Relaxed structures from a DFT study of these cases:
- the reaction NiCl2(NMe3)* + NMe3(g) → NiCl2(NMe3)2* at a top Ni atom (originally bonded to 5 O) on bare NiO(100)
- the etch reaction NiO(s) + 2 HCl(g) + 2 NMe3(g) → NiCl2(NMe3)2(g) + H2O(g) of bulk NiO (Fm-3m)
- the reaction Ni* + 2 HCl(g) + 2 NMe3(g) → Ni vacancy holding 2 H + NiCl2(NMe3)2(g) at a top Ni atom (originally bonded to 5 O) on bare NiO(100)
- a top Ni atom (originally bonded to 5 O) carrying 2 Cl and 1 NMe3 (the surface has 2 H on its O atoms) on bare NiO(100)
- the reaction NiCl2(NMe3)2* + 2 H* (on O) → Ni vacancy holding 2 H + NiCl2(NMe3)2(g) at a top Ni atom (originally bonded to 5 O) on bare NiO(100)
- a top Ni atom (originally bonded to 5 O) carrying 2 Cl and 2 NMe3 (the surface has 2 H on its O atoms) on bare NiO(100)

They can include metastable forms and reference structures, such as a clean host or a free molecule. Learned potentials proposed many of the starting structures, and made any amorphous part.

A slab (C6Cl2H20N2Ni80O80), relaxed in r2SCAN+rVV10 with the first 64 atoms held:
190
Lattice="11.7531 0 0 2.9383 11.7208 0 0 0 27.5" pbc="T T F"
O 0 0.001 6
O 2.938 0.001 6
O 5.876 0.001 6
O 8.815 0.001 6
Ni 1.469 1.471 6.013
Ni 4.407 1.471 6.012
Ni 7.346 1.471 6.012
Ni 10.284 1.471 6.012
O 2.938 2.932 6
O 5.876 2.932 6
O 8.815 2.932 6
O 11.753 2.932 6
Ni 1.469 4.401 6.013
Ni 4.407 4.401 6.013
Ni 7.346 4.401 6.013
Ni 10.284 4.401 6.013
O 2.938 5.862 6
O 5.876 5.862 6
O 8.815 5.862 6
O 11.753 5.862 6
Ni 4.407 7.331 6.013
Ni 7.346 7.331 6.013
Ni 10.284 7.331 6.013
Ni 13.222 7.331 6.013
O 2.938 8.792 6
O 5.877 8.792 6
O 8.815 8.792 6
O 11.753 8.792 6
Ni 4.407 10.261 6.013
Ni 7.346 10.261 6.013
Ni 10.284 10.261 6.013
Ni 13.222 10.261 6.013
Ni 2.938 2.915 8.049
Ni 5.877 2.915 8.049
Ni 8.815 2.915 8.049
Ni 11.753 2.915 8.049
Ni 2.938 5.845 8.049
Ni 5.877 5.845 8.049
Ni 8.815 5.845 8.049
Ni 11.753 5.845 8.049
Ni 2.938 8.775 8.049
Ni 5.877 8.775 8.049
Ni 8.815 8.775 8.049
Ni 11.753 8.775 8.049
Ni 2.938 11.705 8.049
Ni 5.876 11.705 8.049
Ni 8.815 11.705 8.049
Ni 11.753 11.705 8.049
O 1.469 1.448 8.062
O 4.407 1.448 8.061
O 7.346 1.448 8.061
O 10.284 1.448 8.062
O 1.469 4.378 8.062
O 4.407 4.378 8.062
O 7.346 4.378 8.062
O 10.284 4.378 8.062
O 4.407 7.308 8.062
O 7.346 7.308 8.062
O 10.284 7.308 8.062
O 13.222 7.308 8.062
O 4.407 10.238 8.062
O 7.346 10.238 8.062
O 10.284 10.238 8.062
O 13.222 10.238 8.062
Ni 1.468 1.438 10.128
Ni 4.407 1.441 10.127
Ni 7.344 1.444 10.125
Ni 10.286 1.439 10.126
O 2.939 2.903 10.128
O 5.877 2.909 10.13
O 8.812 2.908 10.131
O 11.748 2.903 10.127
Ni 1.471 4.373 10.132
Ni 4.401 4.377 10.131
Ni 7.343 4.375 10.132
Ni 10.284 4.373 10.127
O 2.929 5.829 10.133
O 5.887 5.828 10.127
O 8.813 5.837 10.132
O 11.752 5.838 10.131
Ni 4.405 7.303 10.126
Ni 7.342 7.308 10.131
Ni 10.285 7.301 10.128
Ni 13.228 7.297 10.145
O 2.927 8.778 10.138
O 5.883 8.774 10.136
O 8.819 8.767 10.128
O 11.757 8.765 10.134
Ni 4.412 10.224 10.146
Ni 7.344 10.23 10.132
Ni 10.287 10.23 10.125
Ni 13.225 10.228 10.132
O 2.94 11.692 10.134
O 5.875 11.697 10.132
O 8.82 11.7 10.127
O 11.756 11.697 10.13
O 4.406 7.295 12.122
O 1.463 1.429 12.196
O 4.415 1.443 12.192
O 7.349 1.445 12.198
O 10.275 1.431 12.192
Ni 2.93 2.894 12.202
Ni 5.874 2.908 12.21
Ni 8.811 2.9 12.202
Ni 11.748 2.892 12.203
O 1.456 4.346 12.188
O 4.411 4.363 12.198
O 7.327 4.385 12.222
O 10.269 4.358 12.194
Ni 8.81 5.831 12.212
Ni 11.755 5.822 12.203
Ni 5.842 5.865 12.195
O 7.352 7.293 12.2
O 10.283 7.297 12.197
O 13.226 7.291 12.246
Ni 2.966 8.723 12.215
Ni 11.766 8.749 12.215
Ni 8.823 8.766 12.2
O 4.407 10.214 12.249
O 7.366 10.236 12.192
O 10.295 10.235 12.19
O 13.239 10.211 12.216
Ni 2.947 11.674 12.215
Ni 5.881 11.682 12.207
Ni 8.819 11.696 12.202
Ni 11.753 11.692 12.197
Ni 2.954 5.851 12.26
Ni 5.858 8.74 12.261
Ni 1.463 1.399 14.24
Ni 4.411 1.418 14.237
Ni 7.337 1.421 14.24
Ni 10.286 1.422 14.232
Ni 1.437 4.314 14.243
Ni 4.333 4.305 14.227
Ni 10.28 4.341 14.238
O 11.691 5.79 14.231
Ni 7.404 7.35 14.231
Ni 10.3 7.275 14.241
Ni 7.38 10.235 14.244
Ni 10.286 10.214 14.229
Ni 13.169 10.266 14.229
O 5.897 11.719 14.234
O 2.93 2.838 14.258
O 5.882 2.913 14.278
O 8.815 2.877 14.27
O 11.735 2.862 14.265
Ni 7.395 4.297 14.254
O 2.858 5.677 14.277
O 5.87 5.817 14.269
O 8.79 5.813 14.274
O 2.989 8.687 14.339
O 8.878 8.747 14.261
O 6.021 8.814 14.28
O 11.772 8.788 14.253
O 8.835 11.695 14.266
O 11.743 11.694 14.267
O 14.652 11.663 14.256
Ni 13.191 7.195 14.354
H 3.671 7.996 14.397
Ni 4.491 10.233 14.352
H 5.236 6.492 14.55
H 4.037 6.311 16.447
H 5.331 7.548 16.486
Cl 13.054 7.218 16.745
H 12.142 9.973 16.72
Cl 4.44 10.296 16.743
H 13.41 11.238 16.704
C 4.802 6.787 17.068
Ni 2.892 8.737 17.227
C 12.698 10.692 17.329
H 5.518 6.024 17.402
H 11.992 11.407 17.769
N 4.151 7.436 18.23
H 2.742 5.888 18.425
N 13.438 9.965 18.387
H 5.705 8.832 18.467
H 11.912 8.54 18.637
H 3.102 11.505 18.593
C 3.467 6.414 19.04
C 5.172 8.095 19.061
C 12.484 9.239 19.241
C 14.176 10.932 19.217
H 4.202 5.705 19.44
H 5.875 7.348 19.449
H 11.807 9.949 19.732
H 13.471 11.605 19.72
H 2.95 6.895 19.871
H 4.687 8.593 19.901
H 13.032 8.688 20.006
H 2.999 10.395 19.971

A slab (C6Cl2H20N2Ni80O80), relaxed in r2SCAN+rVV10 with the first 64 atoms held:
190
Lattice="11.7531 0 0 2.9383 11.7208 0 0 0 27.5" pbc="T T F"
O 0 0.001 6
O 2.938 0.001 6
O 5.876 0.001 6
O 8.815 0.001 6
Ni 1.469 1.471 6.013
Ni 4.407 1.471 6.012
Ni 7.346 1.471 6.012
Ni 10.284 1.471 6.012
O 2.938 2.932 6
O 5.876 2.932 6
O 8.815 2.932 6
O 11.753 2.932 6
Ni 1.469 4.401 6.013
Ni 4.407 4.401 6.013
Ni 7.346 4.401 6.013
Ni 10.284 4.401 6.013
O 2.938 5.862 6
O 5.876 5.862 6
O 8.815 5.862 6
O 11.753 5.862 6
Ni 4.407 7.331 6.013
Ni 7.346 7.331 6.013
Ni 10.284 7.331 6.013
Ni 13.222 7.331 6.013
O 2.938 8.792 6
O 5.877 8.792 6
O 8.815 8.792 6
O 11.753 8.792 6
Ni 4.407 10.261 6.013
Ni 7.346 10.261 6.013
Ni 10.284 10.261 6.013
Ni 13.222 10.261 6.013
Ni 2.938 2.915 8.049
Ni 5.877 2.915 8.049
Ni 8.815 2.915 8.049
Ni 11.753 2.915 8.049
Ni 2.938 5.845 8.049
Ni 5.877 5.845 8.049
Ni 8.815 5.845 8.049
Ni 11.753 5.845 8.049
Ni 2.938 8.775 8.049
Ni 5.877 8.775 8.049
Ni 8.815 8.775 8.049
Ni 11.753 8.775 8.049
Ni 2.938 11.705 8.049
Ni 5.876 11.705 8.049
Ni 8.815 11.705 8.049
Ni 11.753 11.705 8.049
O 1.469 1.448 8.062
O 4.407 1.448 8.061
O 7.346 1.448 8.061
O 10.284 1.448 8.062
O 1.469 4.378 8.062
O 4.407 4.378 8.062
O 7.346 4.378 8.062
O 10.284 4.378 8.062
O 4.407 7.308 8.062
O 7.346 7.308 8.062
O 10.284 7.308 8.062
O 13.222 7.308 8.062
O 4.407 10.238 8.062
O 7.346 10.238 8.062
O 10.284 10.238 8.062
O 13.222 10.238 8.062
Ni 1.464 1.438 10.129
Ni 4.409 1.444 10.123
Ni 7.346 1.444 10.125
Ni 10.288 1.437 10.131
O 2.938 2.904 10.129
O 5.877 2.913 10.13
O 8.815 2.908 10.135
O 11.748 2.905 10.13
Ni 1.47 4.373 10.132
Ni 4.402 4.378 10.132
Ni 7.343 4.376 10.134
Ni 10.282 4.371 10.127
O 2.928 5.826 10.131
O 5.887 5.827 10.131
O 8.812 5.835 10.131
O 11.75 5.836 10.129
Ni 4.404 7.303 10.122
Ni 7.341 7.307 10.131
Ni 10.284 7.3 10.125
Ni 13.229 7.298 10.132
O 2.927 8.779 10.14
O 5.883 8.776 10.133
O 8.819 8.765 10.125
O 11.759 8.768 10.129
Ni 4.409 10.226 10.148
Ni 7.345 10.229 10.127
Ni 10.287 10.231 10.123
Ni 13.229 10.229 10.149
O 2.938 11.692 10.149
O 5.873 11.698 10.125
O 8.82 11.701 10.123
O 11.758 11.695 10.131
O 4.403 7.292 12.109
O 1.457 1.432 12.196
O 10.285 1.432 12.201
O 4.418 1.452 12.182
O 7.347 1.453 12.191
Ni 2.93 2.897 12.202
Ni 5.873 2.915 12.21
Ni 8.811 2.899 12.205
Ni 11.748 2.89 12.209
O 1.454 4.353 12.192
O 4.403 4.371 12.207
O 7.324 4.388 12.229
O 10.273 4.359 12.201
Ni 8.805 5.829 12.212
Ni 11.749 5.819 12.201
Ni 5.836 5.872 12.206
O 7.35 7.291 12.201
O 10.28 7.285 12.185
O 13.226 7.287 12.201
Ni 2.974 8.728 12.228
Ni 8.822 8.765 12.194
Ni 11.765 8.754 12.2
O 7.37 10.236 12.18
O 10.29 10.229 12.188
Ni 2.942 11.663 12.25
Ni 5.885 11.686 12.186
Ni 8.823 11.697 12.197
Ni 11.76 11.683 12.197
Ni 2.956 5.854 12.258
Ni 5.856 8.739 12.253
O 4.405 10.22 12.253
O 13.249 10.206 12.273
O 2.982 0.015 14.185
Ni 1.48 1.398 14.234
Ni 4.423 1.426 14.227
Ni 7.335 1.421 14.232
Ni 10.282 1.404 14.235
Ni 1.432 4.308 14.245
Ni 4.326 4.326 14.238
Ni 10.276 4.339 14.243
Ni 13.18 7.196 14.227
Ni 10.283 7.272 14.232
Ni 7.397 7.356 14.231
O 11.752 8.705 14.213
Ni 7.391 10.239 14.233
Ni 10.294 10.208 14.231
O 11.723 11.706 14.215
O 2.933 2.85 14.261
O 5.876 2.918 14.276
O 8.82 2.88 14.275
O 11.735 2.862 14.284
Ni 7.389 4.301 14.262
O 2.817 5.706 14.303
O 5.854 5.812 14.292
O 8.786 5.811 14.277
O 11.704 5.799 14.262
O 2.945 8.713 14.314
O 6.022 8.825 14.259
O 8.872 8.752 14.253
Ni 4.528 10.243 14.346
O 2.935 11.671 14.32
O 8.839 11.695 14.256
Ni 13.131 10.247 14.374
H 5.266 6.498 14.643
H 3.6 8.055 14.594
H 11.801 1.539 16.605
Cl 12.546 10.163 16.761
Cl 5.011 10.514 16.751
H 2.55 7.606 16.886
H 10.11 1.158 17.001
H 4.29 7.888 17.11
C 11.07 1.473 17.412
Ni 2.9 10.432 17.363
C 3.354 7.664 17.621
H 10.964 2.46 17.878
H 3.435 6.701 18.139
H 1.774 1.076 18.214
N 11.521 0.482 18.415
H 12.759 8.271 18.597
N 3.053 8.743 18.591
C 1.037 0.948 19.002
H 5.07 9.127 19.03
H 12.518 11.711 19.045
C 13.569 8.395 19.31
C 10.505 0.37 19.473
H 0.879 1.9 19.524
C 4.157 8.857 19.556
H 1.409 0.207 19.709
H 10.325 1.35 19.932
H 1.962 7.465 19.873
H 13.309 9.193 20.004
H 4.3 7.907 20.085
H 13.798 11.406 20.244
H 3.917 9.63 20.287

A slab (C6Cl2H20N2Ni80O80), relaxed in r2SCAN+rVV10 with the first 64 atoms held:
190
Lattice="11.7531 0 0 2.9383 11.7208 0 0 0 27.5" pbc="T T F"
O 0 0.001 6
O 2.938 0.001 6
O 5.876 0.001 6
O 8.815 0.001 6
Ni 1.469 1.471 6.013
Ni 4.407 1.471 6.012
Ni 7.346 1.471 6.012
Ni 10.284 1.471 6.012
O 2.938 2.932 6
O 5.876 2.932 6
O 8.815 2.932 6
O 11.753 2.932 6
Ni 1.469 4.401 6.013
Ni 4.407 4.401 6.013
Ni 7.346 4.401 6.013
Ni 10.284 4.401 6.013
O 2.938 5.862 6
O 5.876 5.862 6
O 8.815 5.862 6
O 11.753 5.862 6
Ni 4.407 7.331 6.013
Ni 7.346 7.331 6.013
Ni 10.284 7.331 6.013
Ni 13.222 7.331 6.013
O 2.938 8.792 6
O 5.877 8.792 6
O 8.815 8.792 6
O 11.753 8.792 6
Ni 4.407 10.261 6.013
Ni 7.346 10.261 6.013
Ni 10.284 10.261 6.013
Ni 13.222 10.261 6.013
Ni 2.938 2.915 8.049
Ni 5.877 2.915 8.049
Ni 8.815 2.915 8.049
Ni 11.753 2.915 8.049
Ni 2.938 5.845 8.049
Ni 5.877 5.845 8.049
Ni 8.815 5.845 8.049
Ni 11.753 5.845 8.049
Ni 2.938 8.775 8.049
Ni 5.877 8.775 8.049
Ni 8.815 8.775 8.049
Ni 11.753 8.775 8.049
Ni 2.938 11.705 8.049
Ni 5.876 11.705 8.049
Ni 8.815 11.705 8.049
Ni 11.753 11.705 8.049
O 1.469 1.448 8.062
O 4.407 1.448 8.061
O 7.346 1.448 8.061
O 10.284 1.448 8.062
O 1.469 4.378 8.062
O 4.407 4.378 8.062
O 7.346 4.378 8.062
O 10.284 4.378 8.062
O 4.407 7.308 8.062
O 7.346 7.308 8.062
O 10.284 7.308 8.062
O 13.222 7.308 8.062
O 4.407 10.238 8.062
O 7.346 10.238 8.062
O 10.284 10.238 8.062
O 13.222 10.238 8.062
Ni 1.468 1.44 10.124
Ni 4.407 1.443 10.123
Ni 7.346 1.443 10.121
Ni 10.286 1.441 10.126
O 2.939 2.912 10.133
O 5.871 2.915 10.129
O 8.813 2.909 10.128
O 11.755 2.911 10.13
Ni 1.473 4.377 10.143
Ni 4.401 4.381 10.149
Ni 7.343 4.377 10.135
Ni 10.282 4.374 10.126
O 5.882 5.824 10.136
O 8.812 5.838 10.13
O 11.757 5.837 10.135
Ni 4.405 7.298 10.128
Ni 7.34 7.306 10.132
Ni 10.284 7.3 10.127
Ni 13.229 7.293 10.148
O 2.926 8.77 10.133
O 5.881 8.77 10.134
O 8.818 8.766 10.124
O 11.761 8.76 10.13
Ni 4.411 10.225 10.131
Ni 7.343 10.229 10.128
Ni 10.287 10.231 10.121
Ni 13.227 10.227 10.133
O 2.939 11.694 10.129
O 5.875 11.699 10.124
O 8.818 11.701 10.121
O 11.759 11.695 10.126
O 2.927 5.827 10.159
O 4.401 7.284 12.124
O 1.457 1.428 12.183
O 4.409 1.438 12.185
O 7.36 1.435 12.18
O 10.283 1.432 12.19
Ni 2.93 2.896 12.204
Ni 5.875 2.907 12.193
Ni 8.81 2.899 12.2
Ni 11.75 2.897 12.202
O 1.482 4.381 12.236
O 7.328 4.386 12.221
O 10.27 4.358 12.187
Ni 8.803 5.832 12.213
Ni 11.75 5.821 12.209
Ni 5.839 5.868 12.219
O 7.348 7.302 12.198
O 10.28 7.292 12.189
Ni 2.973 8.716 12.206
Ni 8.821 8.768 12.194
Ni 11.762 8.752 12.199
O 4.412 10.227 12.197
O 7.358 10.238 12.18
O 10.29 10.234 12.179
O 13.244 10.208 12.221
Ni 2.94 11.675 12.211
Ni 5.885 11.691 12.194
Ni 8.821 11.697 12.193
Ni 11.761 11.684 12.196
O 4.386 4.387 12.272
Ni 2.965 5.856 12.295
O 13.242 7.269 12.27
Ni 5.858 8.738 12.26
Ni 1.454 1.393 14.226
Ni 4.415 1.414 14.231
Ni 7.349 1.406 14.227
Ni 10.285 1.405 14.236
O 2.893 2.823 14.229
O 5.91 2.851 14.2
O 11.723 2.862 14.247
Ni 10.257 4.337 14.23
O 11.682 5.773 14.239
Ni 10.274 7.273 14.238
Ni 7.392 7.371 14.237
O 2.985 8.843 14.25
O 8.865 8.753 14.249
O 11.726 8.779 14.205
Ni 4.503 10.236 14.23
Ni 10.286 10.215 14.225
Ni 7.394 10.25 14.238
O 8.817 2.871 14.261
Ni 4.366 4.222 14.338
Ni 1.423 4.301 14.276
Ni 7.378 4.288 14.267
O 8.797 5.813 14.269
O 6.003 5.857 14.275
O 6.013 8.874 14.287
Ni 13.173 10.242 14.267
O 2.93 11.661 14.272
O 5.886 11.714 14.251
O 8.836 11.691 14.251
O 11.757 11.682 14.256
Ni 13.099 7.242 14.35
O 2.827 5.714 14.645
H 3.438 8.098 14.67
H 5.278 6.261 14.772
H 5.074 7.979 16.292
H 12.32 4.052 16.477
Cl 4.589 4.171 16.639
H 2.047 3.065 16.676
Ni 2.933 5.82 16.684
Cl 13.033 7.469 16.661
H 3.594 8.791 16.86
C 1.231 3.566 17.199
C 4.506 8.284 17.174
H 6.029 6.225 17.638
H 12.389 2.823 17.749
H 5.131 8.984 17.745
H 11.731 5.683 18.036
N 4.155 7.116 18.004
N 1.775 4.588 18.113
C 5.411 6.514 18.485
H 3.401 3.377 18.681
C 12.392 5.247 18.78
H 2.47 8.046 18.851
C 2.58 3.915 19.146
H 5.196 5.621 19.069
H 5.954 7.238 19.106
C 3.404 7.593 19.176
H 11.84 4.512 19.38
H 12.752 6.042 19.43
H 1.953 3.214 19.712
H 3.997 8.333 19.73
H 2.981 4.655 19.838
H 3.191 6.756 19.84

A slab (C6Cl2H20N2Ni80O80), relaxed in r2SCAN+rVV10 with the first 64 atoms held:
190
Lattice="11.7531 0 0 2.9383 11.7208 0 0 0 27.5" pbc="T T F"
O 0 0.001 6
O 2.938 0.001 6
O 5.876 0.001 6
O 8.815 0.001 6
Ni 1.469 1.471 6.013
Ni 4.407 1.471 6.012
Ni 7.346 1.471 6.012
Ni 10.284 1.471 6.012
O 2.938 2.932 6
O 5.876 2.932 6
O 8.815 2.932 6
O 11.753 2.932 6
Ni 1.469 4.401 6.013
Ni 4.407 4.401 6.013
Ni 7.346 4.401 6.013
Ni 10.284 4.401 6.013
O 2.938 5.862 6
O 5.876 5.862 6
O 8.815 5.862 6
O 11.753 5.862 6
Ni 4.407 7.331 6.013
Ni 7.346 7.331 6.013
Ni 10.284 7.331 6.013
Ni 13.222 7.331 6.013
O 2.938 8.792 6
O 5.877 8.792 6
O 8.815 8.792 6
O 11.753 8.792 6
Ni 4.407 10.261 6.013
Ni 7.346 10.261 6.013
Ni 10.284 10.261 6.013
Ni 13.222 10.261 6.013
Ni 2.938 2.915 8.049
Ni 5.877 2.915 8.049
Ni 8.815 2.915 8.049
Ni 11.753 2.915 8.049
Ni 2.938 5.845 8.049
Ni 5.877 5.845 8.049
Ni 8.815 5.845 8.049
Ni 11.753 5.845 8.049
Ni 2.938 8.775 8.049
Ni 5.877 8.775 8.049
Ni 8.815 8.775 8.049
Ni 11.753 8.775 8.049
Ni 2.938 11.705 8.049
Ni 5.876 11.705 8.049
Ni 8.815 11.705 8.049
Ni 11.753 11.705 8.049
O 1.469 1.448 8.062
O 4.407 1.448 8.061
O 7.346 1.448 8.061
O 10.284 1.448 8.062
O 1.469 4.378 8.062
O 4.407 4.378 8.062
O 7.346 4.378 8.062
O 10.284 4.378 8.062
O 4.407 7.308 8.062
O 7.346 7.308 8.062
O 10.284 7.308 8.062
O 13.222 7.308 8.062
O 4.407 10.238 8.062
O 7.346 10.238 8.062
O 10.284 10.238 8.062
O 13.222 10.238 8.062
Ni 1.468 1.44 10.125
Ni 4.407 1.443 10.124
Ni 7.346 1.443 10.122
Ni 10.286 1.44 10.126
O 2.938 2.91 10.134
O 5.869 2.914 10.131
O 8.812 2.909 10.128
O 11.753 2.909 10.129
Ni 1.473 4.375 10.14
Ni 4.401 4.379 10.149
Ni 7.343 4.377 10.135
Ni 10.282 4.374 10.124
O 5.882 5.824 10.136
O 8.813 5.839 10.129
O 11.758 5.837 10.131
Ni 4.405 7.299 10.128
Ni 7.339 7.306 10.132
Ni 10.284 7.301 10.126
Ni 13.229 7.294 10.147
O 2.925 8.771 10.133
O 5.88 8.771 10.134
O 8.816 8.767 10.124
O 11.759 8.761 10.131
Ni 4.412 10.225 10.132
Ni 7.343 10.229 10.129
Ni 10.287 10.231 10.122
Ni 13.227 10.227 10.134
O 2.94 11.694 10.13
O 5.877 11.701 10.124
O 8.819 11.7 10.122
O 11.76 11.695 10.127
O 2.928 5.825 10.157
O 4.399 7.283 12.122
O 1.459 1.43 12.187
O 4.407 1.438 12.188
O 7.357 1.436 12.182
O 10.283 1.43 12.192
Ni 2.931 2.895 12.209
Ni 5.876 2.907 12.197
Ni 8.809 2.899 12.2
Ni 11.748 2.894 12.198
O 1.481 4.374 12.223
O 7.33 4.387 12.22
O 10.273 4.357 12.184
Ni 8.804 5.834 12.211
Ni 11.75 5.823 12.203
Ni 5.836 5.87 12.216
O 7.347 7.304 12.198
O 10.28 7.296 12.188
Ni 2.974 8.716 12.207
Ni 8.821 8.77 12.194
Ni 11.764 8.753 12.201
O 4.414 10.228 12.199
O 7.36 10.24 12.183
O 10.293 10.235 12.181
O 13.246 10.207 12.223
Ni 2.941 11.674 12.212
Ni 5.885 11.69 12.197
Ni 8.822 11.697 12.195
Ni 11.761 11.684 12.197
O 4.386 4.382 12.271
Ni 2.962 5.854 12.292
O 13.24 7.27 12.266
Ni 5.857 8.738 12.262
Ni 1.455 1.389 14.229
Ni 4.417 1.412 14.234
Ni 7.35 1.409 14.23
Ni 10.283 1.404 14.236
O 2.897 2.827 14.246
O 5.905 2.853 14.209
O 11.726 2.859 14.247
Ni 10.256 4.344 14.224
O 11.684 5.779 14.226
Ni 10.278 7.278 14.236
Ni 7.397 7.377 14.235
O 8.869 8.759 14.249
O 11.736 8.781 14.212
Ni 4.504 10.23 14.235
Ni 10.289 10.217 14.228
Ni 7.394 10.25 14.24
O 8.818 2.872 14.262
Ni 4.37 4.227 14.338
Ni 1.412 4.298 14.257
Ni 7.384 4.293 14.269
O 6.033 5.847 14.262
O 8.809 5.817 14.265
O 2.988 8.817 14.256
O 6.011 8.877 14.289
Ni 13.176 10.244 14.269
O 2.932 11.655 14.273
O 5.884 11.716 14.255
O 8.838 11.694 14.253
O 11.757 11.682 14.257
Ni 13.105 7.246 14.353
O 2.805 5.693 14.588
H 3.492 8.09 14.65
H 5.36 6.201 14.859
H 11.876 3.849 16.323
H 5.202 7.587 16.515
H 2.185 2.64 16.643
Ni 2.838 5.72 16.603
Cl 4.701 4.373 16.652
Cl 13.047 7.436 16.693
H 3.797 8.635 16.817
H 11.595 5.381 17.187
C 11.959 4.362 17.284
C 4.627 8.105 17.285
C 2.098 2.968 17.681
N 1.621 4.366 17.714
H 5.296 8.842 17.756
H 11.355 3.811 18.017
H 3.08 2.901 18.14
H 1.389 2.326 18.219
H 5.89 6.042 18.226
N 4.105 7.151 18.269
H 2.456 8.343 18.793
C 5.235 6.514 18.952
C 1.684 4.859 19.098
H 13.022 5.865 19.136
C 3.322 7.886 19.266
H 2.723 4.878 19.425
H 5.806 7.258 19.527
H 4.871 5.747 19.638
H 3.935 8.671 19.735
H 1.108 4.203 19.764
H 2.988 7.205 20.049

A slab (H2Ni79O80, net moment 2 μB), relaxed in r2SCAN+rVV10 with the first 64 atoms held:
161
Lattice="11.7531 0 0 2.9383 11.7208 0 0 0 27.5" pbc="T T F"
O 0 0.001 6
O 2.938 0.001 6
O 5.876 0.001 6
O 8.815 0.001 6
Ni 1.469 1.471 6.013
Ni 4.407 1.471 6.012
Ni 7.346 1.471 6.012
Ni 10.284 1.471 6.012
O 2.938 2.932 6
O 5.876 2.932 6
O 8.815 2.932 6
O 11.753 2.932 6
Ni 1.469 4.401 6.013
Ni 4.407 4.401 6.013
Ni 7.346 4.401 6.013
Ni 10.284 4.401 6.013
O 2.938 5.862 6
O 5.876 5.862 6
O 8.815 5.862 6
O 11.753 5.862 6
Ni 4.407 7.331 6.013
Ni 7.346 7.331 6.013
Ni 10.284 7.331 6.013
Ni 13.222 7.331 6.013
O 2.938 8.792 6
O 5.877 8.792 6
O 8.815 8.792 6
O 11.753 8.792 6
Ni 4.407 10.261 6.013
Ni 7.346 10.261 6.013
Ni 10.284 10.261 6.013
Ni 13.222 10.261 6.013
Ni 2.938 2.915 8.049
Ni 5.877 2.915 8.049
Ni 8.815 2.915 8.049
Ni 11.753 2.915 8.049
Ni 2.938 5.845 8.049
Ni 5.877 5.845 8.049
Ni 8.815 5.845 8.049
Ni 11.753 5.845 8.049
Ni 2.938 8.775 8.049
Ni 5.877 8.775 8.049
Ni 8.815 8.775 8.049
Ni 11.753 8.775 8.049
Ni 2.938 11.705 8.049
Ni 5.876 11.705 8.049
Ni 8.815 11.705 8.049
Ni 11.753 11.705 8.049
O 1.469 1.448 8.062
O 4.407 1.448 8.061
O 7.346 1.448 8.061
O 10.284 1.448 8.062
O 1.469 4.378 8.062
O 4.407 4.378 8.062
O 7.346 4.378 8.062
O 10.284 4.378 8.062
O 4.407 7.308 8.062
O 7.346 7.308 8.062
O 10.284 7.308 8.062
O 13.222 7.308 8.062
O 4.407 10.238 8.062
O 7.346 10.238 8.062
O 10.284 10.238 8.062
O 13.222 10.238 8.062
Ni 1.472 1.441 10.13
Ni 4.404 1.441 10.13
Ni 7.344 1.441 10.126
Ni 10.285 1.442 10.126
O 2.94 2.908 10.133
O 5.872 2.903 10.129
O 8.817 2.905 10.127
O 11.759 2.91 10.134
Ni 1.474 4.376 10.138
Ni 4.411 4.377 10.133
Ni 7.344 4.373 10.132
Ni 10.288 4.373 10.127
O 2.928 5.826 10.131
O 5.887 5.825 10.129
O 8.82 5.839 10.128
O 11.758 5.839 10.134
Ni 4.408 7.3 10.118
Ni 7.341 7.296 10.131
Ni 10.284 7.302 10.13
Ni 13.228 7.307 10.133
O 2.929 8.775 10.132
O 5.886 8.777 10.132
O 8.81 8.766 10.134
O 11.749 8.766 10.128
Ni 4.403 10.226 10.134
Ni 7.341 10.228 10.138
Ni 10.28 10.231 10.127
Ni 13.224 10.23 10.132
O 2.943 11.7 10.129
O 5.875 11.694 10.135
O 8.81 11.695 10.132
O 11.75 11.698 10.126
O 4.407 7.291 12.101
O 1.476 1.441 12.202
O 4.402 1.43 12.201
O 7.34 1.428 12.192
O 10.288 1.441 12.192
Ni 2.944 2.906 12.216
Ni 5.882 2.895 12.203
Ni 8.82 2.896 12.203
Ni 11.762 2.903 12.207
O 1.498 4.389 12.232
O 4.407 4.366 12.209
O 7.357 4.353 12.188
O 10.299 4.367 12.197
Ni 8.82 5.819 12.201
Ni 11.767 5.834 12.217
Ni 2.981 5.872 12.211
O 7.346 7.294 12.206
O 10.284 7.296 12.197
O 13.226 7.3 12.209
Ni 5.836 8.712 12.207
Ni 8.802 8.754 12.217
Ni 11.748 8.767 12.201
O 4.406 10.223 12.21
O 7.318 10.204 12.234
O 10.27 10.225 12.196
O 13.208 10.237 12.19
Ni 2.932 11.692 12.201
Ni 5.87 11.679 12.218
Ni 8.805 11.684 12.205
Ni 11.746 11.691 12.202
Ni 5.857 5.851 12.255
Ni 2.958 8.739 12.258
Ni 1.475 1.417 14.247
Ni 4.401 1.41 14.247
Ni 7.35 1.409 14.241
Ni 10.279 1.419 14.24
Ni 4.492 4.311 14.237
Ni 7.384 4.307 14.245
Ni 10.296 4.344 14.242
Ni 7.382 7.185 14.233
Ni 10.284 7.274 14.245
Ni 13.185 7.362 14.242
Ni 4.319 10.235 14.24
Ni 10.27 10.205 14.242
Ni 13.181 10.244 14.247
O 11.748 0.004 14.253
O 5.881 2.831 14.255
O 2.946 2.9 14.273
O 8.836 2.871 14.257
O 11.755 2.888 14.262
Ni 1.433 4.301 14.272
O 5.994 5.697 14.283
O 2.94 5.815 14.296
O 8.866 5.806 14.254
O 11.786 5.821 14.27
O 5.868 8.749 14.292
O 8.781 8.738 14.27
O 11.7 8.751 14.254
O 2.818 8.861 14.29
Ni 7.381 10.248 14.277
O 5.87 11.657 14.276
O 8.813 11.669 14.261
O 11.73 11.685 14.256
H 3.555 6.435 14.716
H 5.265 8.11 14.701
